Relaxed structures: B2S2Te

A second layer was laid on a sheet of B2S2Te, in different stackings. The atoms and the in-plane lattice relaxed, and the threefold axis kept the layers from sliding.

A sheet of B2S2Te, relaxed in PBE+D3(BJ) (GPAW):
5
Lattice="-1.5514 -2.6871 0 3.1028 0 0 0 0 19.4796" pbc="T T F"
S 1.551 -0.896 6.503
B 0 0 7.247
Te 0 0 9.74
B 0 0 12.233
S 0 -1.791 12.976

A sheet of B2S2Te, two layers, parallel, S over S, relaxed in PBE+D3(BJ) (GPAW):
10
Lattice="-1.5484 -2.6819 0 3.0968 0 0 0 0 29.7517" pbc="T T F"
S 1.548 -0.894 6.628
B 0 0 7.384
Te 0 0 9.853
B 0 0 12.38
S 0 -1.788 13.117
S 0 -1.788 16.635
B 1.548 -0.894 17.372
Te 1.548 -0.894 19.898
B 1.548 -0.894 22.368
S 0 0 23.123

A sheet of B2S2Te, two layers, parallel, S over a deeper S, relaxed in PBE+D3(BJ) (GPAW):
10
Lattice="-1.5491 -2.6831 0 3.0982 0 0 0 0 29.0517" pbc="T T F"
S 1.549 -0.894 6.489
B 0 0 7.243
Te 0 0 9.713
B 0 0 12.244
S 0 -1.789 12.975
S 1.549 -0.894 16.077
B 0 0 16.807
Te 0 0 19.339
B 0 0 21.809
S 0 -1.789 22.563

A sheet of B2S2Te, two layers, turned 180°, S over B, relaxed in PBE+D3(BJ) (GPAW):
10
Lattice="-1.5489 -2.6828 0 3.0979 0 0 0 0 29.0517" pbc="T T F"
S 1.549 -0.894 6.471
B 0 0 7.225
Te 0 0 9.696
B 0 0 12.221
S 0 -1.789 12.957
S 0 0 16.097
B 1.549 -0.894 16.831
Te 1.549 -0.894 19.354
B 1.549 -0.894 21.826
S 0 -1.789 22.579

A sheet of B2S2Te, two layers, turned 180°, S over S, relaxed in PBE+D3(BJ) (GPAW):
10
Lattice="-1.5484 -2.6819 0 3.0968 0 0 0 0 29.7517" pbc="T T F"
S 1.548 -0.894 6.621
B 0 0 7.377
Te 0 0 9.846
B 0 0 12.371
S 0 -1.788 13.109
S 0 -1.788 16.643
B 0 0 17.38
Te 0 0 19.906
B 0 0 22.375
S 1.548 -0.894 23.131
